Relaxed structures: P63/mmc Ta2AlC(0001) on F-43m ZnS(110)

10 cells of Ta2AlC(0001) on 4 of ZnS(110), with [1-100] along [001]; the film is strained by +1.1% and −1.0% in the plane and +0.4% along its normal. The learned potential PET-MAD placed the film on the substrate, for up to three pairs of terminations. DFT then relaxed up to 6 Å on each side of the interface, with the rest of the substrate held and the rest of the film rigid, and the same atoms of each slab alone.

The interface (20 Al, 20 C, 40 S, 40 Ta and 40 Zn atoms), relaxed in r2SCAN+rVV10:
160
Lattice="0 5.3705 0 -15.19 0 0 0 0 44.8" pbc="T T F"
S -11.394 4.121 6.823
S -7.597 4.121 6.823
S -3.799 4.121 6.823
S -0.002 4.121 6.823
Zn -13.294 3.067 7.388
Zn -9.497 3.067 7.388
Zn -5.699 3.067 7.388
Zn -1.902 3.067 7.388
Zn -15.188 5.366 8.763
Zn -11.391 5.366 8.763
Zn -7.593 5.366 8.763
Zn -3.796 5.366 8.763
S -13.29 1.343 8.864
S -9.493 1.343 8.864
S -5.695 1.343 8.864
S -1.898 1.343 8.864
S -11.391 4.047 10.722
S -7.594 4.047 10.722
S -3.796 4.047 10.722
S 0.001 4.047 10.722
Zn -13.29 2.696 10.771
Zn -9.493 2.696 10.771
Zn -5.695 2.696 10.771
Zn -1.898 2.696 10.771
Zn -11.393 0 12.641
Zn -7.595 0 12.641
Zn -3.798 0 12.641
Zn 0 0 12.641
S -13.291 1.343 12.641
S -9.494 1.343 12.641
S -5.696 1.343 12.641
S -1.899 1.343 12.641
Zn -13.291 2.685 14.54
Zn -9.494 2.685 14.54
Zn -5.696 2.685 14.54
Zn -1.899 2.685 14.54
S -11.393 4.028 14.54
S -7.595 4.028 14.54
S -3.798 4.028 14.54
S 0 4.028 14.54
Zn -11.393 0 16.439
Zn -7.595 0 16.439
Zn -3.798 0 16.439
Zn 0 0 16.439
S -13.291 1.343 16.439
S -9.494 1.343 16.439
S -5.696 1.343 16.439
S -1.899 1.343 16.439
Zn -13.291 2.685 18.338
Zn -9.494 2.685 18.338
Zn -5.696 2.685 18.338
Zn -1.899 2.685 18.338
S -11.393 4.028 18.338
S -7.595 4.028 18.338
S -3.798 4.028 18.338
S 0 4.028 18.338
Zn -3.797 0.13 20.127
Zn -7.588 0.007 20.23
Zn -0.005 0.007 20.23
S -13.286 1.299 20.223
S -9.497 1.298 20.223
Zn -11.392 5.354 20.228
S -5.718 1.403 20.287
S -1.875 1.403 20.287
S -11.39 3.888 22.016
S -3.796 4.239 22.021
Zn -5.646 2.838 22.141
Zn -1.945 2.838 22.14
S -15.114 3.978 22.076
S -7.667 3.978 22.076
Zn -13.277 2.536 22.175
Zn -9.504 2.536 22.175
Zn -3.795 5.154 24.127
Zn -11.389 4.344 24.21
Zn -15.022 4.668 24.233
Zn -7.761 4.666 24.234
S -13.116 1.643 24.387
S -9.663 1.643 24.387
S -5.462 2.364 24.438
S -2.126 2.365 24.438
Ta -11.389 0.728 26.159
Ta -3.794 3.322 26.168
Ta -14.419 0.69 26.338
Ta -8.359 0.69 26.338
Ta -5.327 0.677 26.272
Ta -2.261 0.677 26.271
Ta -12.959 3.306 26.261
Ta -9.82 3.306 26.261
Ta -6.767 3.352 26.352
Ta -0.821 3.352 26.352
C -11.389 2.469 27.484
C -12.91 5.149 27.48
C -9.868 5.149 27.48
C -3.794 5.12 27.495
C -5.29 2.426 27.553
C -2.298 2.426 27.553
C -14.443 2.464 27.557
C -8.335 2.465 27.557
C -6.829 5.134 27.555
C -0.759 5.134 27.555
Ta -11.389 4.254 28.723
Ta -6.839 1.539 28.81
Ta -3.794 1.531 28.775
Ta -0.749 1.539 28.81
Ta -12.887 1.558 28.786
Ta -9.891 1.558 28.786
Ta -14.411 4.237 28.792
Ta -8.367 4.237 28.792
Ta -5.3 4.228 28.795
Ta -2.288 4.228 28.795
Al -14.427 0.638 31.012
Al -11.389 0.638 31.012
Al -8.351 0.638 31.012
Al -5.313 0.638 31.012
Al -2.275 0.638 31.012
Al -12.908 3.323 31.012
Al -9.87 3.323 31.012
Al -6.832 3.323 31.012
Al -3.794 3.323 31.012
Al -0.756 3.323 31.012
Ta -12.908 1.543 33.244
Ta -9.87 1.543 33.244
Ta -6.832 1.543 33.244
Ta -3.794 1.543 33.244
Ta -0.756 1.543 33.244
Ta -14.427 4.228 33.244
Ta -11.389 4.228 33.244
Ta -8.351 4.228 33.244
Ta -5.313 4.228 33.244
Ta -2.275 4.228 33.244
C -14.426 2.442 34.511
C -11.388 2.442 34.511
C -8.35 2.442 34.511
C -5.312 2.442 34.511
C -2.274 2.442 34.511
C -12.907 5.127 34.511
C -9.869 5.127 34.511
C -6.831 5.127 34.511
C -3.793 5.127 34.511
C -0.755 5.127 34.511
Ta -14.428 0.658 35.763
Ta -11.39 0.658 35.763
Ta -8.352 0.658 35.763
Ta -5.314 0.658 35.763
Ta -2.276 0.658 35.763
Ta -12.909 3.343 35.763
Ta -9.871 3.343 35.763
Ta -6.833 3.343 35.763
Ta -3.795 3.343 35.763
Ta -0.757 3.343 35.763
Al -12.908 1.55 37.987
Al -9.87 1.55 37.987
Al -6.832 1.55 37.987
Al -3.794 1.55 37.987
Al -0.756 1.55 37.987
Al -14.427 4.235 37.987
Al -11.389 4.235 37.987
Al -8.351 4.235 37.987
Al -5.313 4.235 37.987
Al -2.275 4.235 37.987

The strained slab of P63/mmc Ta2AlC(0001) alone (20 Al, 20 C and 40 Ta atoms), relaxed in r2SCAN+rVV10:
80
Lattice="0 5.3705 0 -15.19 0 0 0 0 25.6" pbc="T T F"
Ta -14.431 0.688 6.976
Ta -11.393 0.688 6.976
Ta -8.355 0.688 6.976
Ta -5.317 0.688 6.976
Ta -2.279 0.688 6.976
Ta -12.912 3.373 6.976
Ta -9.874 3.373 6.976
Ta -6.836 3.373 6.976
Ta -3.798 3.373 6.976
Ta -0.76 3.373 6.976
C -14.431 2.474 8.182
C -11.393 2.474 8.182
C -8.355 2.474 8.182
C -5.317 2.474 8.182
C -2.279 2.474 8.182
C -12.912 5.159 8.182
C -9.874 5.159 8.182
C -6.836 5.159 8.182
C -3.798 5.159 8.182
C -0.76 5.159 8.182
Ta -12.912 1.576 9.451
Ta -9.874 1.576 9.451
Ta -6.836 1.576 9.451
Ta -3.798 1.576 9.451
Ta -0.76 1.576 9.451
Ta -14.431 4.261 9.451
Ta -11.393 4.261 9.451
Ta -8.355 4.261 9.451
Ta -5.317 4.261 9.451
Ta -2.279 4.261 9.451
Al -14.431 0.663 11.687
Al -11.393 0.663 11.687
Al -8.355 0.663 11.687
Al -5.317 0.663 11.687
Al -2.279 0.663 11.687
Al -12.912 3.349 11.687
Al -9.874 3.349 11.687
Al -6.836 3.349 11.687
Al -3.798 3.349 11.687
Al -0.76 3.349 11.687
Ta -12.912 1.569 13.918
Ta -9.874 1.569 13.918
Ta -6.836 1.569 13.918
Ta -3.798 1.569 13.918
Ta -0.76 1.569 13.918
Ta -14.431 4.254 13.918
Ta -11.393 4.254 13.918
Ta -8.355 4.254 13.918
Ta -5.317 4.254 13.918
Ta -2.279 4.254 13.918
C -14.431 2.467 15.186
C -11.393 2.467 15.186
C -8.354 2.467 15.186
C -5.316 2.467 15.186
C -2.279 2.467 15.186
C -12.912 5.153 15.186
C -9.873 5.153 15.186
C -6.835 5.153 15.186
C -3.798 5.153 15.186
C -0.76 5.153 15.186
Ta -14.432 0.684 16.437
Ta -11.395 0.684 16.437
Ta -8.357 0.684 16.437
Ta -5.319 0.684 16.437
Ta -2.281 0.684 16.437
Ta -12.914 3.369 16.437
Ta -9.876 3.369 16.437
Ta -6.838 3.369 16.437
Ta -3.8 3.369 16.437
Ta -0.761 3.369 16.437
Al -12.912 1.576 18.662
Al -9.874 1.576 18.662
Al -6.836 1.576 18.662
Al -3.798 1.576 18.662
Al -0.76 1.576 18.662
Al -14.431 4.261 18.662
Al -11.393 4.261 18.662
Al -8.355 4.261 18.662
Al -5.317 4.261 18.662
Al -2.279 4.261 18.662
